Relaxed point defects in Hg2GeSiAs4 (I-4)

Each is one defect in a periodic cell, named by the atoms that it adds and removes. Nearby atoms may have rearranged, and its site needn't be the most stable one. Unless it was free, the lattice is the bulk crystal's, which may come from another functional.

One Ge vacancy (As32Ge7Hg16Si8), relaxed in r2SCAN+rVV10:
63
Lattice="-11.8331 0 0 0 -11.8331 0 17.7496 17.7496 11.1529" pbc="T T T"
Ge -2.94 -8.859 0.045
Hg 0 -5.917 0
Ge -8.893 -2.975 0.045
Hg -5.917 0 0
Hg 0 0 0.058
As -7.582 -7.37 1.394
As -4.251 -4.463 1.394
As -1.591 -1.601 1.413
As -7.683 -1.38 1.444
As -4.15 1.38 1.444
As 1.591 1.601 1.413
As -1.652 -7.33 1.476
As 1.652 -4.504 1.476
Hg -5.9 -2.858 2.705
Si -2.735 -0.047 2.742
Si 2.735 0.047 2.742
Hg -5.933 2.858 2.705
Si 2.947 -5.982 2.809
Si -2.947 -5.851 2.809
Hg 0.326 -2.837 2.965
Hg -0.326 2.837 2.965
As 4.444 -4.636 4.072
As -4.351 -1.207 4.088
As 4.351 1.207 4.088
As -4.444 4.636 4.072
As -1.437 -4.571 4.159
As 1.437 4.571 4.159
As 1.053 -0.754 4.263
As -1.053 0.754 4.263
Hg -3.187 -3.078 5.397
Hg 3.187 3.078 5.397
Ge 5.917 0 5.53
Ge 0 5.917 5.622
Ge 5.917 5.917 5.576
Hg 8.755 3.187 5.755
Hg 3.078 8.646 5.755
As 0.754 1.053 6.89
As -0.754 10.78 6.89
As 7.262 1.437 6.994
As 4.571 10.396 6.994
As 4.636 4.444 7.08
As 10.626 4.351 7.065
As 7.197 7.389 7.08
As 1.207 7.482 7.065
Hg 8.996 11.507 8.188
Hg 2.837 12.159 8.188
Si 5.982 2.947 8.343
Si 5.851 8.886 8.343
Si 11.787 2.735 8.41
Hg 2.858 5.933 8.447
Hg 8.975 5.9 8.447
Si 11.88 9.098 8.41
As 13.213 4.15 9.709
As 10.454 7.683 9.709
As 7.33 10.181 9.677
As 13.434 10.242 9.74
As 10.232 13.424 9.74
As 4.504 13.485 9.677
As 7.37 4.251 9.758
As 4.463 7.582 9.758
Ge 8.859 8.893 11.108
Hg 11.833 11.833 11.095
Ge 14.808 14.773 11.108

One As vacancy (As23Ge6Hg12Si6, charge -2, atomic moments summing to 0.6 μB), relaxed in r2SCAN+rVV10:
47
Lattice="2.9583 -8.8748 -5.5764 2.9583 8.8748 -5.5764 8.8748 -2.9583 5.5764" pbc="T T T"
Hg 5.922 -3.062 -8.436
As 7.347 -1.282 -7.124
As 4.389 -4.632 -6.991
As 4.433 1.247 -7.021
Hg 2.999 -8.823 -5.57
Ge 5.951 -5.945 -5.619
Hg 8.694 -2.907 -5.636
Hg 3.005 2.956 -5.621
Ge 6.12 0.17 -5.526
Hg 8.074 2.086 -4.573
As 10.6 -1.603 -4.294
As 4.706 -1.499 -4.261
As 13.148 -4.418 -4.182
As 4.744 4.388 -4.221
As 4.651 -7.401 -4.117
As 7.194 -4.426 -4.131
Hg 3.096 0.032 -2.853
Si 6.188 2.993 -2.895
Si 5.948 -8.889 -2.783
Si 5.884 -2.954 -2.814
Si 11.868 -2.961 -2.828
Hg 9.2 -0.089 -2.713
Hg 8.732 -5.949 -2.578
Hg 3.095 -5.821 -2.579
As 4.589 1.779 -1.556
As 10.387 -10.152 -1.502
As 1.451 -1.598 -1.528
As 7.348 -1.561 -1.525
As 10.39 -4.202 -1.439
As 10.423 1.797 -1.429
As 7.365 4.403 -1.405
As 7.126 -7.517 -1.173
As 4.693 -4.27 -1.188
Ge 8.871 -8.835 -0.056
Ge 2.978 -2.914 -0.093
Ge 8.832 -2.903 -0.06
Hg 5.891 0.086 -0.007
Ge 8.812 3.028 -0.016
Hg 11.786 -5.918 0.059
As 7.471 -4.653 1.072
As 4.281 -1.439 1.412
As 10.16 -1.42 1.398
As 10.165 -7.406 1.494
As 7.545 1.523 1.477
Si 8.848 -5.818 2.65
Hg 6.08 -3.069 2.631
Si 8.88 0.03 2.74

One As vacancy (As23Ge6Hg12Si6, atomic moments summing to 0.6 μB), relaxed in r2SCAN+rVV10:
47
Lattice="2.9583 -8.8748 -5.5764 2.9583 8.8748 -5.5764 8.8748 -2.9583 5.5764" pbc="T T T"
Hg 5.913 -3.105 -8.444
Si 8.883 -0.096 -8.391
Hg 5.76 2.965 -8.253
As 7.485 -1.455 -7.074
As 4.419 -4.704 -6.981
As 4.422 1.209 -6.863
Hg 3.025 -2.983 -5.567
Ge 5.943 5.846 -5.557
Ge 5.916 -5.981 -5.526
Ge 11.874 -0.131 -5.475
Ge 6.196 -0.011 -5.526
Hg 8.966 -2.693 -5.273
As 7.207 -4.404 -4.162
As 13.154 -4.432 -4.163
As 4.755 -1.534 -4.201
As 4.675 4.226 -4.231
As 4.616 -7.418 -4.03
As 10.545 -1.306 -3.771
Hg 7.637 1.3 -3.526
Hg 8.882 -5.901 -2.806
Hg 3.072 -0.061 -2.802
Si 11.787 2.899 -2.793
Si 5.949 -2.98 -2.742
Si 11.868 -3.002 -2.738
Hg 8.763 5.916 -2.697
Si 5.928 3.06 -2.576
As 7.584 -1.598 -1.722
As 10.114 1.551 -1.723
As 7.46 -7.763 -1.452
As 10.419 -10.265 -1.364
As 4.508 -4.322 -1.388
As 10.413 -4.288 -1.378
As 1.478 -1.753 -1.446
As 4.52 1.633 -1.356
As 7.296 4.361 -1.185
Hg 6.265 -5.895 -0.184
Ge 8.862 -2.92 -0.053
Hg 6.112 -0.165 -0.123
Hg 11.602 -0.013 -0.111
Ge 8.899 2.912 -0.019
Hg 0.148 -0.057 0.056
As 10.166 -7.339 1.393
As 4.293 -1.452 1.353
As 7.581 1.409 1.437
As 7.577 -4.402 1.492
As 10.146 -1.5 1.493
Si 8.834 -0.051 2.821

One As vacancy (As23Ge6Hg12Si6, charge +1), relaxed in HSE06:
47
Lattice="2.9583 -8.8748 -5.5764 2.9583 8.8748 -5.5764 8.8748 -2.9583 5.5764" pbc="T T T"
Hg 5.883 -3.077 -8.426
Si 8.891 -0.058 -8.366
Hg 5.819 2.983 -8.316
As 4.435 -4.705 -6.975
As 7.502 -1.429 -7.037
As 4.467 1.252 -6.896
Hg 2.996 -2.992 -5.595
Ge 5.945 -5.966 -5.529
Ge 6.108 -0.072 -5.523
Ge 11.873 -0.113 -5.476
Ge 5.938 5.864 -5.545
Hg 8.995 -2.713 -5.273
As 7.228 -4.4 -4.156
As 13.147 -4.417 -4.181
As 4.734 -1.56 -4.173
As 4.652 4.24 -4.235
As 4.637 -7.419 -4.06
As 10.564 -1.315 -3.785
Hg 7.687 1.186 -3.533
Hg 8.909 -5.897 -2.811
Hg 3.034 -0.064 -2.805
Si 11.781 2.899 -2.784
Si 5.964 -2.986 -2.725
Si 11.889 -3.005 -2.71
Hg 8.794 5.913 -2.713
Si 5.854 3.097 -2.572
As 7.565 -1.603 -1.688
As 10.117 1.547 -1.71
As 10.409 -10.247 -1.365
As 7.469 -7.733 -1.437
As 4.494 -4.311 -1.392
As 10.408 -4.263 -1.371
As 1.468 -1.756 -1.434
As 4.521 1.607 -1.366
As 7.317 4.308 -1.241
Hg 6.267 -5.84 -0.225
Hg 6.09 -0.171 -0.087
Hg 11.591 -0.059 -0.132
Ge 8.852 -2.914 -0.043
Hg 0.136 -0.031 0.025
Ge 8.898 2.887 -0.001
As 10.155 -7.343 1.403
As 4.278 -1.454 1.392
As 7.584 1.398 1.444
As 7.592 -4.412 1.489
As 10.14 -1.502 1.486
Si 8.845 -0.05 2.827

One As vacancy (As23Ge6Hg12Si6, atomic moments summing to 0.6 μB), relaxed in HSE06:
47
Lattice="2.9583 -8.8748 -5.5764 2.9583 8.8748 -5.5764 8.8748 -2.9583 5.5764" pbc="T T T"
Hg 5.916 -3.115 -8.439
Si 8.885 -0.089 -8.379
Hg 5.78 2.938 -8.274
As 7.485 -1.451 -7.059
As 4.421 -4.7 -6.971
As 4.421 1.205 -6.875
Hg 3.004 -2.975 -5.572
Ge 5.924 -5.969 -5.521
Ge 6.142 -0.054 -5.54
Ge 11.875 -0.12 -5.478
Ge 5.945 5.853 -5.544
Hg 8.967 -2.703 -5.273
As 13.157 -4.441 -4.153
As 4.74 -1.555 -4.178
As 4.675 4.228 -4.228
As 7.213 -4.405 -4.144
As 4.628 -7.43 -4.048
As 10.56 -1.311 -3.788
Hg 7.569 1.259 -3.533
Hg 8.901 -5.915 -2.813
Hg 3.063 -0.048 -2.807
Si 11.797 2.899 -2.774
Si 5.946 -2.993 -2.73
Si 11.872 -3.001 -2.746
Hg 8.791 5.91 -2.71
Si 5.915 3.083 -2.563
As 7.56 -1.613 -1.699
As 10.121 1.564 -1.713
As 10.418 -10.245 -1.368
As 7.458 -7.754 -1.443
As 4.488 -4.325 -1.392
As 10.407 -4.272 -1.385
As 1.488 -1.748 -1.437
As 4.516 1.644 -1.351
As 7.318 4.354 -1.195
Hg 6.287 -5.84 -0.223
Ge 8.86 -2.915 -0.051
Hg 6.098 -0.147 -0.115
Hg 11.598 -0.015 -0.141
Hg 0.123 -0.051 0.039
Ge 8.913 2.915 -0.016
As 10.164 -7.352 1.41
As 4.294 -1.453 1.372
As 7.601 1.407 1.43
As 7.61 -4.409 1.493
As 10.155 -1.494 1.477
Si 8.853 -0.049 2.82

One As vacancy (As23Ge6Hg12Si6, charge -1), loosely relaxed in HSE06:
47
Lattice="2.9583 -8.8748 -5.5764 2.9583 8.8748 -5.5764 8.8748 -2.9583 5.5764" pbc="T T T"
Hg 5.829 -3.051 -8.563
As 7.483 -1.442 -7.261
As 4.478 1.245 -7.115
As 4.393 -4.609 -7.014
Ge 6.057 -0.142 -5.827
Ge 5.928 -5.881 -5.585
Hg 3.074 2.832 -5.574
Hg 8.778 -2.855 -5.51
As 4.686 -1.5 -4.271
As 13.156 -4.341 -4.245
As 10.626 -1.507 -4.223
Hg 6.954 1.579 -4.205
As 4.719 4.433 -4.241
As 4.683 -7.4 -4.123
As 7.208 -4.395 -4.117
Si 6.027 -8.875 -2.813
Si 11.853 -2.968 -2.845
Si 5.883 -2.935 -2.812
Hg 3.118 0.084 -2.847
Hg 3.146 -5.75 -2.652
Hg 8.674 -5.993 -2.555
Hg 9.243 -0.052 -2.567
Si 6.035 3.238 -2.64
As 10.394 -10.152 -1.526
As 10.365 -4.216 -1.478
As 1.507 -1.596 -1.536
As 7.369 -1.574 -1.512
As 4.557 1.82 -1.436
As 10.518 1.824 -1.379
As 7.463 4.504 -1.324
As 7.118 -7.536 -1.151
As 4.731 -4.261 -1.197
Ge 8.889 -8.83 -0.093
Ge 3.028 -2.902 -0.119
Ge 8.842 -2.935 -0.052
Hg 0.096 0.096 -0.074
Hg 11.767 -5.9 0.008
Hg 5.96 0.086 0.021
Ge 8.858 3.021 -0.015
As 7.511 -4.677 1.072
As 4.316 -1.445 1.382
As 10.154 -1.435 1.4
As 10.182 -7.401 1.453
As 7.572 1.556 1.483
Si 8.9 -5.809 2.645
Hg 6.12 -3.068 2.556
Si 8.885 0.041 2.734

One As vacancy (As23Ge6Hg12Si6, charge +3), relaxed in HSE06:
47
Lattice="2.9583 -8.8748 -5.5764 2.9583 8.8748 -5.5764 8.8748 -2.9583 5.5764" pbc="T T T"
Hg 5.831 -3.046 -8.423
Si 8.799 0.017 -8.418
As 7.527 -1.456 -7.069
As 4.451 1.232 -7.104
As 4.378 -4.622 -6.966
Ge 5.682 -0.502 -5.948
Ge 5.855 -5.934 -5.563
Hg 2.977 2.798 -5.606
Hg 3.015 8.768 -5.573
Hg 8.888 -3.094 -5.458
As 13.112 -4.44 -4.192
As 10.589 -1.576 -4.221
As 4.629 4.362 -4.231
As 4.541 -7.413 -4.147
As 7.153 -4.459 -4.127
As 4.588 -1.448 -4.068
Hg 2.971 -5.802 -2.814
Si 5.904 -2.971 -2.815
Si 11.82 -3.023 -2.825
Hg 8.839 -5.915 -2.73
Hg 2.868 0.19 -2.729
Hg 9.229 -0.162 -2.54
Si 5.672 3.362 -2.451
As 1.507 -1.682 -1.471
As 7.362 -1.64 -1.489
As 7.495 4.288 -1.472
As 10.471 -10.163 -1.365
As 7.352 -7.696 -1.433
As 4.508 -4.264 -1.375
As 10.367 -4.244 -1.417
As 4.502 1.699 -1.351
As 10.467 1.727 -1.372
Hg 6.304 -5.757 -0.181
Ge 8.917 -8.904 -0.018
Hg 11.803 -5.892 0.017
Ge 2.983 -2.946 -0.012
Ge 8.858 -2.93 -0.025
Hg 5.995 -0.035 0.02
Ge 8.851 2.906 0.027
As 10.117 -7.346 1.424
As 4.194 -1.374 1.375
As 10.097 -1.393 1.409
As 7.576 -4.336 1.524
As 7.533 1.467 1.466
Si 8.876 -5.869 2.759
Hg 5.894 -2.698 2.785
Si 8.847 0.04 2.799

One As vacancy (As23Ge6Hg12Si6, charge -3), relaxed in HSE06:
47
Lattice="2.9583 -8.8748 -5.5764 2.9583 8.8748 -5.5764 8.8748 -2.9583 5.5764" pbc="T T T"
Hg 6.034 -3.107 -8.43
Si 8.896 -0.045 -8.369
Hg 5.959 3.062 -8.119
As 7.334 -1.245 -7.07
As 4.364 -4.611 -6.994
As 4.382 1.243 -6.986
Hg 8.739 -2.958 -5.721
Hg 2.99 -8.84 -5.553
Hg 2.998 3.025 -5.603
Ge 5.839 -5.946 -5.533
Ge 6.107 0.251 -5.466
Hg 8.285 2.147 -4.666
As 10.601 -1.601 -4.311
As 7.147 -4.38 -4.151
As 4.687 -1.446 -4.221
As 4.819 4.313 -4.201
As 13.166 -4.45 -4.146
As 4.578 -7.41 -4.027
Si 6.197 2.703 -2.926
Si 11.868 -2.958 -2.844
Si 5.847 -2.937 -2.808
Hg 3.083 0.044 -2.756
Hg 8.734 -5.9 -2.654
Hg 9.178 -0.103 -2.726
As 10.397 -10.175 -1.5
As 1.432 -1.638 -1.5
As 7.321 -1.551 -1.511
As 7.331 4.28 -1.476
As 10.37 -4.17 -1.444
As 4.47 1.838 -1.448
As 10.408 1.799 -1.443
As 7.192 -7.544 -1.279
As 4.673 -4.277 -1.206
Ge 8.88 -8.847 -0.087
Ge 2.973 -2.951 -0.085
Hg 11.808 -5.86 0.036
Ge 8.838 -2.863 -0.046
Hg 5.839 0.117 -0.016
Ge 8.82 3.039 -0.017
As 7.499 -4.607 1.086
As 10.165 -7.383 1.446
As 4.261 -1.464 1.394
As 10.187 -1.411 1.407
As 7.559 1.52 1.458
Si 8.847 -5.828 2.646
Hg 6.024 -3.094 2.652
Si 8.876 0.025 2.739

One As vacancy (As23Ge6Hg12Si6, charge -2, atomic moments summing to 0.6 μB), relaxed in HSE06:
47
Lattice="2.9583 -8.8748 -5.5764 2.9583 8.8748 -5.5764 8.8748 -2.9583 5.5764" pbc="T T T"
Hg 5.925 -3.064 -8.444
As 7.35 -1.281 -7.129
As 4.385 -4.634 -6.999
As 4.427 1.245 -7.032
Hg 2.997 -8.814 -5.58
Ge 5.941 -5.933 -5.608
Hg 8.703 -2.901 -5.641
Hg 3.01 2.964 -5.633
Ge 6.114 0.168 -5.546
Hg 8.061 2.079 -4.566
As 10.608 -1.595 -4.289
As 4.715 -1.489 -4.257
As 13.158 -4.411 -4.182
As 4.746 4.399 -4.228
As 4.658 -7.403 -4.11
As 7.191 -4.414 -4.13
Si 6.169 3.004 -2.883
Si 5.958 -8.902 -2.794
Si 5.866 -2.959 -2.806
Si 11.862 -2.968 -2.83
Hg 3.096 0.025 -2.849
Hg 9.206 -0.108 -2.69
Hg 8.731 -5.952 -2.592
Hg 3.089 -5.826 -2.594
As 10.381 -10.146 -1.491
As 1.449 -1.604 -1.516
As 7.347 -1.585 -1.517
As 4.573 1.788 -1.538
As 10.381 -4.198 -1.431
As 10.419 1.804 -1.427
As 7.371 4.396 -1.401
As 7.125 -7.524 -1.19
As 4.683 -4.28 -1.188
Ge 8.864 -8.829 -0.059
Ge 2.986 -2.912 -0.101
Hg 11.792 -5.905 0.05
Ge 8.832 -2.908 -0.04
Hg 5.893 0.087 -0.018
Ge 8.819 3.033 -0.007
As 7.482 -4.646 1.102
As 4.288 -1.448 1.396
As 10.175 -1.423 1.394
As 10.168 -7.402 1.478
As 7.556 1.52 1.476
Hg 6.07 -3.066 2.634
Si 8.859 -5.825 2.659
Si 8.88 0.017 2.739
